Relaxed structures: amorphous Ga18Ge9Te66S7

A learned potential made each cell by melting and quenching, and DFT then relaxed it at 0 K.

A cell of the glass, with its volume free (18 Ga, 9 Ge, 7 S and 66 Te atoms), relaxed in r2SCAN+rVV10:
100
Lattice="15.0024 0 0 0 15.0024 0 0 0 15.0024" pbc="T T T"
Te 3.272 9.352 0.41
Te 4.081 1.835 0.566
Te 1.151 2.375 0.634
Te 13.891 9.499 0.628
Te 12.537 11.929 0.56
Te 13.31 3.671 0.658
Te 6.479 7.492 0.887
Te 1.504 13.212 0.903
Ga 2.117 4.783 0.953
Ge 7.687 5.129 1.209
Te 14.892 6.241 1.31
Te 7.016 11.649 1.28
Te 5.542 14.386 1.543
Te 10.271 5.503 1.598
S 9.316 14.766 2.309
Te 13.353 0.076 2.623
Te 10.204 10.039 2.728
Ga 4.441 3.031 2.814
S 3.355 4.978 2.845
Ga 7.42 0.79 2.933
Te 2.418 8.402 2.936
Ga 13.444 2.717 3.147
Te 7.05 3.47 3.269
Te 1.974 12.689 3.58
Ga 10.909 0.504 3.727
Te 4.821 7.458 3.876
Ga 4.109 14.337 3.87
Te 10.969 3.178 4.129
Te 14.59 6.079 4.196
Te 11.849 8.616 4.357
Te 14.252 9.983 4.426
S 3.597 1.537 4.456
Te 9.168 12.022 4.489
Te 5.623 10.059 4.633
Ga 14.803 14.043 4.587
Te 0.36 3.519 4.653
Te 8.265 7.052 4.912
Te 13.066 12.223 5.642
Te 7.146 0.541 5.654
Te 5.517 13.263 5.777
Te 10.833 14.71 6.202
Ga 4.953 1.938 6.338
Te 0.711 0.495 6.429
Te 5.365 4.475 6.403
Ge 7.267 9.061 6.392
Ge 10.994 2.295 6.635
Te 9.722 5.777 6.84
Te 9.262 10.688 6.87
Te 8.636 3.242 7.285
Te 2.863 7.354 7.527
Te 12.948 3.171 8.029
Te 2.78 11.682 8.118
Ga 0.919 13.531 8.115
S 4.169 0.769 8.244
Te 13.258 7.043 8.235
Te 1.571 3.723 8.34
Te 13.512 12.492 8.317
Ge 3.795 5.103 8.353
Te 6.228 8.309 8.633
Te 8.026 14.524 9.02
Te 14.641 9.192 9.138
Ga 2.454 1.613 9.581
Te 8.832 7.832 9.677
Ga 1.747 7.809 9.832
Ga 5.585 14.824 9.871
S 0.991 14.806 10.036
Ga 11.943 3.902 10.321
Te 4.171 12.572 10.319
Te 5.203 5.066 10.526
Te 11.701 14.923 10.5
Te 11.802 6.531 10.575
Te 9.385 3.312 10.904
Te 0.811 5.522 10.942
Ge 9.239 0.648 10.999
Te 3.444 8.894 11.513
Te 11.365 12.107 11.672
S 13.442 3.281 11.887
Te 7.722 11.54 11.909
Ga 3.116 4.627 12.006
Ge 8.532 8.984 12.029
Ge 2.08 13.819 11.965
Te 2.821 2 12.122
Te 5.616 0.852 12.301
Te 0.699 11.202 12.346
Ga 12.626 1.337 12.559
Te 6.784 7.376 13.138
Te 14.956 7.1 13.205
Ge 13.573 12.564 13.239
Te 10.814 9.482 13.272
Te 8.318 14.907 13.261
Ga 9.745 3.623 13.52
Ga 2.485 7.591 13.539
Te 14.598 14.923 13.507
Te 10.85 5.95 13.945
Te 5.738 11.384 13.896
Ge 9.701 11.999 13.929
S 3.473 5.546 14.123
Te 7.247 3.554 14.249
Te 11.118 1.672 14.693
Ga 1.085 10.803 14.995

A cell of the glass, with its volume free (18 Ga, 9 Ge, 7 S and 66 Te atoms), relaxed in r2SCAN+rVV10:
100
Lattice="14.9418 0 0 0 14.9418 0 0 0 14.9418" pbc="T T T"
Te 7.199 0.176 0.288
Te 2.788 4.189 0.435
S 4.006 7.745 0.415
Te 8.613 3.069 0.481
Te 10.93 8.936 0.937
Ga 4.917 9.741 1
Ge 5.162 1.791 1.288
Ge 8.264 11.417 1.449
Ge 12.656 0.42 1.549
Te 0.286 9.19 1.45
S 3.652 14.767 1.621
Ga 1.457 0.586 1.741
Ga 14.661 6.662 1.719
Te 14.627 13.666 1.738
S 3.519 11.273 1.913
Te 10.802 11.669 1.884
Te 13.498 2.814 2.109
Te 5.999 5.625 2.111
Te 6.507 13.133 2.105
Te 7.165 9.245 2.298
Te 1.591 5.092 2.792
Te 9.583 2.37 3.104
Te 12.492 6.334 3.106
Ga 2.137 10.038 3.156
Te 10.698 14.645 3.159
S 1.937 1.683 3.741
Ga 3.964 6.04 3.69
Ga 3.694 0.214 3.953
Te 6.097 1.292 3.967
Te 7.801 5.146 4.139
Ge 12.131 3.676 4.271
Te 13.208 10.332 4.449
Te 3.659 8.469 4.685
Te 0.8 11.273 5.033
Te 3.788 12.92 5.249
Ge 13.046 7.786 5.336
Te 10.401 8.352 5.329
Ge 6.158 3.507 5.399
Te 8.133 12.955 5.74
Ga 0.751 1.8 5.76
Te 3.958 4.716 5.976
Te 11.714 1.24 6.148
Te 14.479 4.116 6.06
Te 1.522 7.63 6.246
Te 14.093 14.671 6.195
Te 6.696 10.667 6.415
Te 2.877 1.581 7.241
Te 11.629 12.258 7.175
Te 10.725 4.928 7.4
Te 6.647 7.039 7.384
Te 2.245 13.819 7.415
Te 7.495 2.807 7.516
Ge 12.589 3.152 7.693
Te 10.61 9.034 7.945
Ga 8.019 9.064 8.143
Te 9.215 13.455 8.207
Te 2.925 8.103 8.837
Ga 5.678 11.557 8.776
Te 3.173 10.87 8.948
Te 6.042 14.214 8.914
Te 1.145 4.878 9.094
Te 5.491 3.433 9.34
Te 14.015 6.596 9.447
Te 14.531 14.563 9.372
Ge 12.841 12.468 9.475
Ga 6.33 5.98 9.714
Ga 9.947 4.486 9.863
Te 14.322 10.428 10.018
Te 13.174 2.569 10.203
Te 7.585 10.446 10.352
S 8.49 6.151 10.621
Te 9.463 2.097 10.72
Te 2.656 1.722 10.78
Te 10.922 12.859 11.135
Te 12.254 5.07 11.193
Ga 6.981 2.342 11.333
Te 4.577 7.157 11.33
Te 2.103 4.447 11.716
Te 6.21 14.721 11.704
Te 11.106 8.575 11.815
Ga 6.224 8.988 12.097
Te 0.066 14.136 12.204
Ga 0.122 11.478 12.313
Te 2.495 10.367 12.724
Te 0.753 7.132 12.767
Ga 8.173 5.708 12.887
Ga 12.578 13.406 13.063
Te 3.584 0.792 13.176
Te 6.277 3.917 13.316
Te 5.377 11.095 13.557
S 7.484 7.809 13.679
Ga 9.426 9.081 13.687
Ge 12.937 8.977 13.811
Te 8.332 11.548 13.769
S 13.423 11.391 13.953
Te 11.479 0.496 14.191
Te 10.277 5.152 14.289
Te 14.003 5.637 14.372
Te 1.137 2.108 14.554
Ga 2.069 8.557 14.558

A cell of the glass, with its volume free (18 Ga, 9 Ge, 7 S and 66 Te atoms), relaxed in r2SCAN+rVV10:
100
Lattice="14.9588 0 0 0 14.9588 0 0 0 14.9588" pbc="T T T"
Te 4.671 1.503 0.118
S 10.488 7.586 0.135
Te 14.87 9.517 0.738
Te 6.033 12.775 0.82
Te 0.736 5.347 1.1
Te 11.453 1.526 1.196
Ga 1.357 14.594 1.422
Ga 1.691 11.267 1.528
Te 10.037 11.454 1.519
Ga 11.669 4.145 1.664
Ge 4.457 8.526 1.792
Te 9.17 4.896 1.88
Te 6.947 7.76 1.932
Te 7.558 0.721 2.422
Te 2.739 1.542 2.653
Te 0.022 12.834 2.793
Te 3.896 10.859 2.875
Te 7.626 11.606 2.911
Te 13.962 7.339 2.973
Te 3.302 6.844 3.368
Ge 8.397 2.957 3.458
Te 14.877 3.116 3.464
Te 9.993 8.931 3.592
Ge 11.491 0.934 3.703
Te 12.698 4.968 4.036
Ga 5.857 6.516 3.963
Ga 8.557 13.923 4.094
Te 5.97 3.818 4.17
Te 11.074 13.428 4.309
Te 12.55 9.257 4.553
Te 13.897 0.84 4.65
Te 2.882 14.872 4.87
Te 10.121 2.492 5.37
Te 9.317 6.96 5.602
Te 1.97 4.277 5.814
Te 6.731 7.768 6.136
Te 7.2 14.819 6.174
Te 5.353 12.405 6.524
Te 14.337 11.768 6.627
Ga 2.594 1.76 6.755
Ga 5.744 3.685 6.901
Te 4.108 5.852 6.941
Te 9.407 11.006 6.903
Te 3.267 10.265 6.953
Ge 10.813 8.572 7.403
Te 1.788 12.722 7.555
Te 8.146 4.209 7.67
Te 13.312 3.453 7.788
Te 0.436 0.743 7.921
Ga 0.428 4.956 7.985
Te 0.23 7.564 8.001
Ga 7.098 11.328 8.149
Te 11.316 14.575 8.241
Te 4.657 1.786 8.258
Te 11.417 5.449 8.348
Ge 8.733 0.046 8.356
Te 13.041 10.53 8.812
Ga 10.908 12.048 8.839
S 6.462 9.584 9.412
Ga 4.26 9.894 9.355
Ga 3.743 5.714 9.51
Te 9.247 7.739 9.486
Te 8.393 2.321 9.637
S 1.949 4.281 9.644
Te 7.497 13.299 9.955
Ge 1.205 8.229 10.31
Ga 0.358 1.301 10.449
S 5.616 4.913 10.364
S 3.425 7.818 10.469
Ge 12.519 5.457 10.764
Te 0.886 10.79 10.8
Te 13.643 14.107 10.906
Te 11.394 8.037 11.193
Te 9.724 11.993 11.198
Te 3.535 11.375 11.332
Te 2.587 0.369 11.518
S 14.349 2.915 11.685
Ga 1.028 4.453 11.726
Te 0.028 6.89 12.33
Te 5.833 1.456 12.395
Ga 5.074 4.074 12.358
Te 7.438 7.089 12.437
Te 10.728 4.249 12.537
Te 11.935 14.896 12.914
Te 11.904 10.642 13.038
Ga 10.042 6.669 13.117
Ge 0.635 13.971 13.082
S 2.804 4.144 13.155
Te 7.337 9.641 13.547
Te 8.322 1.401 13.733
Ga 2.508 1.89 13.692
Te 7.99 13.61 13.94
Te 6.543 5.097 14.218
Te 3.727 8.342 14.235
Te 0.114 1.215 14.633
Te 13.219 4.818 14.591
Ga 9.772 9.656 14.56
Te 12.809 12.893 14.608
Ge 1.307 7.561 14.679
Te 2.689 12.964 14.662

A cell of the glass, with its volume free (18 Ga, 9 Ge, 7 S and 66 Te atoms), relaxed in r2SCAN+rVV10:
100
Lattice="14.99 0 0 0 14.99 0 0 0 14.99" pbc="T T T"
Ga 12.658 4.759 0.11
Te 9.485 7.377 0.203
Te 12.08 0.823 0.4
Ga 4.247 9.104 0.481
Te 6.687 4.271 0.575
Te 0.146 4.386 0.727
Te 8.978 12.542 0.889
Te 5.918 0.252 1.048
Te 12.179 7.266 0.951
Te 11.04 10.711 1.254
Te 4.111 4.292 1.503
Ga 3.828 1.727 1.639
Te 14.676 13.178 1.618
Te 3.815 12.702 1.742
Ge 14.424 0.915 1.886
Ga 10.18 14.639 1.854
Te 8.566 1.719 1.991
Te 10.673 3.78 2.043
Te 6.325 9.08 1.956
Te 2.469 10.291 2.207
Ge 12.677 12.143 2.866
S 2.396 1.481 3.344
Ga 10.141 9.492 3.54
Te 0.51 7.144 3.744
Te 9.041 7.128 3.654
Ga 4.509 9.497 3.78
Te 14.096 10.445 4.161
Ge 11.551 2.878 4.35
Ga 3.709 13.164 4.329
Te 11.112 13.814 4.301
Te 13.365 0.921 4.432
Te 0.076 4.556 4.523
Te 9.024 11.528 4.836
S 4.234 7.583 4.987
S 5.151 14.865 5.018
Ga 3.771 1.789 5.121
S 5.073 11.398 5.075
Te 1.249 13.356 5.186
Te 12.095 8.887 5.273
Te 5.492 3.66 5.516
Te 9.362 2.1 5.601
Te 12.594 4.825 5.698
Ge 2.166 7.723 5.77
Te 7.598 8.184 5.85
Te 1.711 10.093 6.658
Ga 10.768 10.762 6.717
Te 1.826 1.926 6.946
Ga 4.127 11 7.142
Te 8.902 6.186 7.334
Te 12.445 12.698 7.323
Ga 5.762 14.75 7.254
Ga 1.783 14.361 7.501
Te 1.934 5.934 7.657
Te 7.98 13.432 7.722
Te 10.847 1.357 7.776
Te 6.209 2.303 7.849
Te 6.157 9.92 8.357
S 12.801 7.28 8.512
Te 3.921 13.311 8.604
Te 9.849 9.786 8.922
Te 13.986 11.029 8.93
Te 13.811 3.661 9.045
Te 11.028 3.78 9.098
Ga 14.715 6.282 9.068
Te 4.974 6.057 9.228
Te 14.79 14.629 9.274
Te 2.471 3.002 9.651
Ga 12.237 9.125 9.683
Te 7.685 6.066 9.831
Ge 4.768 8.544 10.054
Te 2.323 9.312 10.246
Ge 8.171 13.865 10.288
Te 8.343 1.451 10.692
Te 10.493 12.71 10.827
Ga 1.179 1.128 10.921
Te 0.098 12.439 11.36
Te 11.705 0.078 11.617
Ga 13.844 4.121 11.643
Te 0.455 6.229 11.624
Te 6.403 12.951 11.93
Te 5.132 2.163 11.968
Ge 5.882 9.121 12.245
Te 11.961 9.268 12.282
Te 8.013 10.617 12.284
S 14.649 2.077 12.416
Te 9.341 7.651 12.393
Te 2.483 14.329 12.433
Te 3.173 4.1 12.463
Te 11.567 4.38 12.808
Ga 2.48 9.229 12.837
Te 8.887 1.391 13.434
Te 6.6 6.92 13.381
Ge 13.994 7.967 13.494
S 4.42 10.449 13.474
Te 0.302 10.422 13.665
Te 13.17 13.818 13.702
Ga 1.228 2.942 13.865
Ge 6.497 2.067 14.154
Te 2.892 7.192 14.391
Te 1.956 0.614 14.888

A cell of the glass, with its volume free (18 Ga, 9 Ge, 7 S and 66 Te atoms), relaxed in r2SCAN+rVV10:
100
Lattice="14.9111 0 0 0 14.9111 0 0 0 14.9111" pbc="T T T"
Te 14.629 6.946 0.052
Ga 1.243 14.708 0.473
Te 11.492 14.362 0.724
Te 13.236 2.822 0.788
S 0.389 12.608 1.02
Te 7.291 0.122 1.329
Te 8.03 3.938 1.344
Te 4.649 6.03 1.692
Te 10.727 7.064 1.666
Ga 14.355 5.031 1.78
Ge 7.022 7.276 1.897
Ga 2.459 2.834 2.001
S 1.378 0.826 2.524
Ge 9.57 14.545 2.565
S 4.546 2.039 2.733
Te 5.275 13.332 2.654
Te 3.798 9.355 2.842
Te 9.966 9.852 2.782
Ga 14.083 1.506 2.887
Ga 5.899 3.893 2.876
Te 6.675 9.665 2.927
Ga 0.819 11.7 3.125
Te 14.895 9.214 3.246
Te 1.463 4.76 3.414
Te 12.416 5.652 3.484
Te 12.809 14.226 3.531
Te 9.835 1.88 3.918
Te 8.409 6.046 3.854
Te 3.257 11.829 4.133
Te 9.247 12.621 4.356
Ga 6.7 13.299 4.846
Ga 4.419 1.266 4.994
Te 14.104 3.003 4.99
Te 6.207 4.883 5.237
Te 3.535 7.873 5.204
Te 14.673 13.036 5.218
Te 10.75 8.427 5.267
S 6.647 0.692 5.435
Te 12.826 10.614 5.537
S 2.957 14.511 5.478
Ge 11.754 1.983 5.731
Te 1.119 9.147 5.856
Te 3.607 3.357 6.316
Te 5.826 11.769 6.725
Te 10.613 4.076 6.857
Te 8.899 9.62 7.015
S 11.365 11.744 7.103
Ga 3.964 13.498 7.27
Te 14.744 5.544 7.385
Te 12.159 0.089 7.63
Te 7.391 7.41 7.596
Ga 6.881 0.755 7.754
Te 8.626 13.767 8.349
Te 3.574 6.562 8.548
Te 7.843 3.099 8.564
Ga 12.563 4.728 8.561
S 4.838 0.224 8.735
Ga 3.865 2.357 8.676
Te 1.971 12.558 8.657
Te 14.335 1.477 8.829
Te 2.602 9.822 8.77
Ge 1.375 5.371 9.439
Te 11.388 7.002 9.372
Ge 10.302 0.832 9.525
Te 11.61 11.126 9.493
Te 14.21 10.214 9.64
Te 5.175 10.169 10.186
Te 1.891 2.888 10.31
Te 5.695 3.16 10.422
Ga 5.234 5.76 10.435
Te 7.638 6.942 10.379
Te 12.785 3.009 10.559
Ge 9.874 5.127 10.661
Ga 13.5 7.926 10.722
Ga 8.371 13.004 10.907
Te 8.054 10.4 11.165
Te 10.9 13.795 11.569
Te 0.341 6.259 11.662
Te 3.199 13.705 11.843
Te 0.355 13.432 12.064
Te 6.614 14.379 12.179
Ge 4.004 11.103 12.34
Te 4.232 6.685 12.618
Te 11.808 8.955 12.699
Te 2.004 9.624 13.026
Te 10.942 4.868 13.127
Te 10.121 0.739 13.568
Te 14.468 0.909 13.754
Ga 7.628 9.882 13.766
Ga 0.422 11.458 13.855
Te 6.64 3.118 13.977
Ge 4.629 4.752 14.265
Ge 12.148 6.88 14.289
Te 7.997 7.358 14.34
Te 2.36 3.51 14.397
Ga 7.308 13.133 14.399
Te 12.924 10.767 14.471
Te 3.68 14.546 14.475
Te 5.392 11.143 14.584
Te 9.365 11.523 14.797

A cell of the glass, with its volume free (18 Ga, 9 Ge, 7 S and 66 Te atoms), relaxed in r2SCAN+rVV10:
100
Lattice="14.9988 0 0 0 14.9988 0 0 0 14.9988" pbc="T T T"
S 9.564 6.595 0.052
S 10.952 10.02 0.19
Te 3.398 1.106 0.251
Ga 6.972 11.642 0.464
Ga 11.405 7.92 0.612
Ga 13.363 4.855 0.843
Te 5.507 6.969 0.818
Te 13.16 13.282 0.914
Ge 5.788 0.724 1.193
Te 9.224 12.857 1.359
Te 7.512 2.634 1.527
Te 10.992 4.104 1.636
Ga 7.938 6.969 1.706
S 5.335 10.952 1.943
Te 1.85 13.175 2.004
Te 14.905 9.433 2.26
S 8.417 9.213 2.352
Te 4.431 5.127 2.589
Te 12.303 2.063 2.966
Te 14.846 5.324 2.976
S 11.48 7.529 2.963
Ga 4.151 12.697 3.002
Te 2.397 8.622 3.37
Te 11.219 11.685 3.526
Te 1.79 2.277 3.578
Ge 13.697 7.52 3.636
Ga 6.687 10.03 3.603
Te 5.727 14.695 3.56
Te 8.458 5.593 3.822
Ga 10.204 9.312 3.867
Ga 8.993 13.08 3.997
Ga 1.232 14.738 4.025
Ge 5.999 6.054 4.456
Te 13.618 14.446 4.451
Te 9.56 0.416 4.943
S 7.396 11.746 5.036
Te 12.68 3.904 5.069
Te 5.264 8.505 5.12
Te 14.547 11.043 5.534
Te 3.84 11.709 5.47
Ga 1.877 9.891 5.598
Te 5.309 2.629 5.812
Ge 2.689 3.025 5.852
Te 13.689 7.601 6.266
Te 2.326 5.535 6.395
Te 9.973 8.853 6.411
Te 2.546 14.089 6.361
Ge 14.717 5.179 6.661
Te 5.825 5.107 6.882
Ga 8.402 10.832 6.98
Te 11.228 2.623 7.148
Ge 0.296 12.793 7.241
Te 13.461 14.643 7.19
Te 8.035 14.81 7.162
Te 1.395 1.767 7.759
Te 2.277 8.771 7.923
Te 10.039 4.969 7.987
Te 9.506 12.802 8.306
Te 6.546 9.871 8.723
Te 4.924 12.52 8.808
Te 8.231 7.537 8.978
Te 5.474 1.331 9.13
Te 14.225 4.415 9.219
Ga 3.112 10.713 9.413
Ge 3.113 2.414 9.711
Te 0.653 11.924 9.69
Ga 11.848 5.526 9.761
Te 6.602 3.951 10.267
Te 12.644 7.93 10.293
Te 0.275 14.676 10.349
Te 12.136 1.149 10.498
Te 3.784 4.901 10.466
Te 9.334 0.976 10.784
Te 0.866 5.849 11.393
Te 7.171 6.608 11.429
Ga 5.534 12.81 11.357
Te 7.804 11.366 11.488
Te 6.087 0.37 11.68
Te 3.519 9.659 11.726
Te 2.177 1.148 11.808
Te 10.546 8.846 11.786
Te 11.247 12.392 12.215
Te 11.27 4.595 12.266
Ga 9.569 6.582 12.667
Ge 12.287 14.705 12.683
Ge 9.704 2.447 12.909
Te 3.609 12.118 12.947
Te 14.796 10.317 13.301
Te 3.808 3.262 13.391
Ga 1.404 4.397 13.656
Te 7.248 9.791 13.683
Te 14.619 14.202 13.735
Te 7.489 3.437 13.903
Te 2.096 6.895 14.125
Ga 12.578 11.282 14.235
Te 7.147 14.107 14.537
Te 11.012 0.969 14.603
Te 14.578 2.933 14.616
S 13.11 6.82 14.565
Ga 14.942 8.243 14.76
